Relaxed crystal structures

GdPd7 (Fm-3m), relaxed in r2SCAN:
{"group": "Fm-3m", "cell": {"a": 8.014}, "sites": [["Gd", "4a", 0, 0, 0], ["Pd", "4b", 0.5, 0.5, 0.5], ["Pd", "24d", 0, 0.25, 0.25]]}

GdPd2Pb (Fm-3m), relaxed in PBE:
{"group": "Fm-3m", "cell": {"a": 6.945}, "sites": [["Gd", "4a", 0, 0, 0], ["Pb", "4b", 0.5, 0.5, 0.5], ["Pd", "8c", 0.25, 0.25, 0.25]]}

GdPd6Pb (Fm-3m), relaxed in r2SCAN:
{"group": "Fm-3m", "cell": {"a": 8.18}, "sites": [["Gd", "4a", 0, 0, 0], ["Pb", "4b", 0.5, 0.5, 0.5], ["Pd", "24d", 0, 0.25, 0.25]]}

KGdPd6 (Fm-3m), relaxed in r2SCAN:
{"group": "Fm-3m", "cell": {"a": 8.269}, "sites": [["Gd", "4a", 0, 0, 0], ["K", "4b", 0.5, 0.5, 0.5], ["Pd", "24d", 0, 0.25, 0.25]]}

GdPdAu6 (Fm-3m), relaxed in r2SCAN:
{"group": "Fm-3m", "cell": {"a": 8.395}, "sites": [["Gd", "4a", 0, 0, 0], ["Pd", "4b", 0.5, 0.5, 0.5], ["Au", "24d", 0, 0.25, 0.25]]}

GdPd3Te4 (Pm-3n), relaxed in r2SCAN:
{"group": "Pm-3n", "cell": {"a": 7.496}, "sites": [["Gd", "2a", 0, 0, 0], ["Pd", "6d", 0.25, 0.5, 0], ["Te", "8e", 0.25, 0.25, 0.25]]}

GdPd4Tl3 (Im-3m), relaxed in PBE:
{"group": "Im-3m", "cell": {"a": 6.869}, "sites": [["Gd", "2a", 0, 0, 0], ["Tl", "6b", 0, 0.5, 0.5], ["Pd", "8c", 0.25, 0.25, 0.25]]}

GdPd2Cd6 (R-3), relaxed in PBE:
{"group": "R-3", "cell": {"a": 8.53, "c": 9.103}, "sites": [["Gd", "3a", 0, 0, 0], ["Pd", "6c", 0, 0, 0.323], ["Cd", "18f", 0.3655, 0.0035, 0.1131]]}

GdPd7B (F-43m), relaxed in r2SCAN:
{"group": "F-43m", "cell": {"a": 8.186}, "sites": [["Gd", "4a", 0, 0, 0], ["Pd", "4b", 0.5, 0.5, 0.5], ["B", "4c", 0.25, 0.25, 0.25], ["Pd", "24g", 0.5056, 0.25, 0.25]]}

GdPd7B2 (Fm-3m), relaxed in r2SCAN:
{"group": "Fm-3m", "cell": {"a": 8.417}, "sites": [["Gd", "4a", 0, 0, 0], ["Pd", "4b", 0.5, 0.5, 0.5], ["B", "8c", 0.25, 0.25, 0.25], ["Pd", "24d", 0, 0.25, 0.25]]}

GdPd7Be (F-43m), relaxed in r2SCAN:
{"group": "F-43m", "cell": {"a": 8.233}, "sites": [["Gd", "4a", 0, 0, 0], ["Pd", "4b", 0.5, 0.5, 0.5], ["Be", "4c", 0.25, 0.25, 0.25], ["Pd", "24g", 0.5112, 0.25, 0.25]]}

GdPd7Si (F-43m), relaxed in PBE:
{"group": "F-43m", "cell": {"a": 8.496}, "sites": [["Gd", "4a", 0, 0, 0], ["Pd", "4b", 0.5, 0.5, 0.5], ["Si", "4c", 0.25, 0.25, 0.25], ["Pd", "24g", 0.5181, 0.25, 0.25]]}

GdPd4In3 (Im-3m), relaxed in r2SCAN:
{"group": "Im-3m", "cell": {"a": 6.679}, "sites": [["Gd", "2a", 0, 0, 0], ["In", "6b", 0, 0.5, 0.5], ["Pd", "8c", 0.25, 0.25, 0.25]]}

GdPd6Bi (Fm-3m), relaxed in PBE:
{"group": "Fm-3m", "cell": {"a": 8.279}, "sites": [["Gd", "4a", 0, 0, 0], ["Bi", "4b", 0.5, 0.5, 0.5], ["Pd", "24d", 0, 0.25, 0.25]]}
